Relaxed structures: Immm Rb2PtS2(001) on F-43m ZnS(110)

3 cells of Rb2PtS2(001) on 4 of ZnS(110), with [010] along [1-10]; the film is strained by +4.6% and −1.7% in the plane and −1.0% along its normal. The learned potential PET-MAD placed the film on the substrate, for up to three pairs of terminations. DFT then relaxed up to 6 Å on each side of the interface, with the rest of the substrate held and the rest of the film rigid, and the same atoms of each slab alone.

The interface (15 Pt, 30 Rb, 70 S and 40 Zn atoms), relaxed in r2SCAN+rVV10:
155
Lattice="7.595 0 0 0 10.7409 0 0 0 56" pbc="T T F"
S 3.796 4.121 6.643
S 7.593 4.121 6.643
S 3.796 9.491 6.643
S 7.593 9.491 6.643
Zn 1.896 3.067 7.208
Zn 5.693 3.067 7.208
Zn 1.896 8.438 7.208
Zn 5.693 8.438 7.208
Zn 0.002 5.366 8.583
Zn 3.799 5.366 8.583
Zn 0.002 10.737 8.583
Zn 3.799 10.737 8.583
S 1.9 1.343 8.684
S 5.697 1.343 8.684
S 1.9 6.714 8.684
S 5.697 6.714 8.684
S 0.001 4.047 10.541
S 3.799 4.047 10.541
S 0.001 9.418 10.541
S 3.799 9.418 10.541
Zn 1.9 2.696 10.591
Zn 5.697 2.696 10.591
Zn 1.9 8.066 10.591
Zn 5.697 8.066 10.591
Zn 0 0 12.461
Zn 3.798 0 12.461
S 1.899 1.343 12.461
S 5.696 1.343 12.461
Zn 0 5.37 12.461
Zn 3.798 5.37 12.461
S 1.899 6.713 12.461
S 5.696 6.713 12.461
Zn 1.899 2.685 14.36
Zn 5.696 2.685 14.36
S 0 4.028 14.36
S 3.798 4.028 14.36
Zn 1.899 8.056 14.36
Zn 5.696 8.056 14.36
S 0 9.398 14.36
S 3.798 9.398 14.36
Zn 0 0 16.259
Zn 3.798 0 16.259
S 1.899 1.343 16.259
S 5.696 1.343 16.259
Zn 0 5.37 16.259
Zn 3.798 5.37 16.259
S 1.899 6.713 16.259
S 5.696 6.713 16.259
Zn 1.899 2.685 18.158
Zn 5.696 2.685 18.158
S 0 4.028 18.158
S 3.798 4.028 18.158
Zn 1.899 8.056 18.158
Zn 5.696 8.056 18.158
S 0 9.398 18.158
S 3.798 9.398 18.158
Zn 0 0.001 20.05
Zn 3.797 0.029 20.016
Zn 3.797 5.399 20.011
S 1.889 1.365 20.079
S 5.705 1.365 20.079
Zn 0 5.373 20.051
S 1.891 6.735 20.08
S 5.704 6.735 20.079
S 3.797 4.008 21.898
S 3.797 9.373 21.903
Zn 1.871 2.69 22.033
Zn 5.723 2.69 22.034
S 0 4.073 22.004
Zn 1.877 8.048 22.04
Zn 5.718 8.049 22.04
S 0 9.419 21.99
Zn 3.797 0.404 23.29
Zn 3.797 5.795 23.257
Zn 0 0.328 23.591
Zn 0.001 5.722 23.618
S 1.92 1.437 23.976
S 5.675 1.436 23.976
S 1.935 6.821 24.009
S 5.66 6.82 24.008
Rb 3.813 8.807 26.46
Rb 3.799 1.722 26.736
Rb 3.796 5.258 26.684
Pt 0.004 1.682 28.192
Pt 0.004 5.27 28.206
S 1.558 7.061 28.235
S 6.043 7.059 28.236
Pt 0.002 8.844 28.185
S 1.55 10.626 28.166
S 6.051 10.627 28.168
S 1.546 3.48 28.258
S 6.056 3.48 28.256
Rb 3.798 8.848 30.116
Rb 3.801 1.677 30.176
Rb 3.802 5.273 30.174
Rb 0.003 3.474 31.232
Rb 0.004 7.056 31.215
Rb 0.003 10.633 31.192
S 2.244 1.682 33.112
S 5.357 1.686 33.114
Pt 3.802 3.474 33.111
S 2.244 5.262 33.112
S 5.357 5.266 33.114
Pt 3.802 7.054 33.111
S 2.244 8.842 33.112
S 5.357 8.847 33.114
Pt 3.802 10.634 33.111
Rb 0.002 3.475 34.962
Rb 0.002 7.055 34.962
Rb 0.002 10.635 34.962
Rb 3.799 1.684 36.11
Rb 3.799 5.264 36.11
Rb 3.799 8.845 36.11
Pt 0.004 1.684 37.958
S 1.56 3.476 37.961
S 6.041 3.472 37.959
Pt 0.004 5.264 37.958
S 1.56 7.056 37.961
S 6.041 7.052 37.959
Pt 0.004 8.844 37.958
S 1.56 10.637 37.961
S 6.041 10.632 37.959
Rb 3.799 1.685 39.809
Rb 3.799 5.265 39.809
Rb 3.799 8.845 39.809
Rb 0.002 3.474 40.957
Rb 0.002 7.054 40.957
Rb 0.002 10.635 40.957
S 2.244 1.682 42.806
S 5.357 1.686 42.807
Pt 3.802 3.474 42.805
S 2.244 5.262 42.806
S 5.357 5.266 42.807
Pt 3.802 7.054 42.805
S 2.244 8.842 42.806
S 5.357 8.847 42.807
Pt 3.802 10.634 42.805
Rb 0.001 3.475 44.685
Rb 0.001 7.056 44.685
Rb 0.001 10.636 44.685
Rb 3.793 1.686 45.755
Rb 3.793 5.266 45.755
Rb 3.793 8.846 45.755
Pt 0.003 1.692 47.71
S 1.556 3.484 47.714
S 6.043 3.481 47.71
Pt 0.003 5.272 47.71
S 1.556 7.064 47.714
S 6.043 7.061 47.71
Pt 0.003 8.852 47.71
S 1.556 10.644 47.714
S 6.043 10.641 47.71
Rb 3.804 1.695 49.315
Rb 3.804 5.276 49.315
Rb 3.804 8.856 49.315

The strained slab of Immm Rb2PtS2(001) alone (15 Pt, 30 Rb and 30 S atoms), relaxed in r2SCAN+rVV10:
75
Lattice="7.595 0 0 0 10.7409 0 0 0 35.84" pbc="T T F"
Rb 3.8 1.687 6.6
Rb 3.803 5.268 6.601
Rb 3.8 8.847 6.602
Pt 0.002 1.685 8.146
Pt 0.002 5.266 8.146
Pt 0.002 8.846 8.147
S 1.556 3.475 8.158
S 6.043 3.475 8.16
S 1.557 7.056 8.16
S 6.042 7.056 8.163
S 1.557 10.636 8.16
S 6.042 10.636 8.161
Rb 3.801 1.681 10.118
Rb 3.797 5.26 10.119
Rb 3.803 8.843 10.12
Rb 0.002 3.47 11.157
Rb 0.005 7.049 11.159
Rb 0.003 10.628 11.159
S 2.245 1.674 13.064
S 5.358 1.678 13.065
Pt 3.803 3.466 13.063
S 2.245 5.254 13.064
S 5.358 5.259 13.065
Pt 3.803 7.046 13.063
S 2.245 8.834 13.064
S 5.358 8.839 13.065
Pt 3.803 10.627 13.063
Rb 0.003 3.467 14.913
Rb 0.003 7.047 14.913
Rb 0.003 10.628 14.913
Rb 3.8 1.676 16.062
Rb 3.8 5.257 16.062
Rb 3.8 8.837 16.062
Pt 0.005 1.676 17.91
S 1.561 3.469 17.912
S 6.042 3.464 17.911
Pt 0.005 5.256 17.91
S 1.561 7.049 17.912
S 6.042 7.044 17.911
Pt 0.005 8.836 17.91
S 1.561 10.629 17.912
S 6.042 10.625 17.911
Rb 3.8 1.677 19.76
Rb 3.8 5.257 19.76
Rb 3.8 8.838 19.76
Rb 0.003 3.466 20.909
Rb 0.003 7.047 20.909
Rb 0.003 10.627 20.909
S 2.245 1.674 22.758
S 5.358 1.678 22.759
Pt 3.803 3.466 22.757
S 2.245 5.254 22.758
S 5.358 5.259 22.759
Pt 3.803 7.046 22.757
S 2.245 8.834 22.758
S 5.358 8.839 22.759
Pt 3.803 10.627 22.757
Rb 0.001 3.468 24.636
Rb 0.001 7.048 24.636
Rb 0.001 10.628 24.636
Rb 3.794 1.678 25.707
Rb 3.794 5.258 25.707
Rb 3.794 8.838 25.707
Pt 0.003 1.684 27.662
S 1.557 3.476 27.666
S 6.043 3.473 27.662
Pt 0.003 5.264 27.662
S 1.557 7.056 27.666
S 6.043 7.053 27.662
Pt 0.003 8.845 27.662
S 1.557 10.636 27.666
S 6.043 10.633 27.662
Rb 3.804 1.688 29.266
Rb 3.804 5.268 29.266
Rb 3.804 8.848 29.266
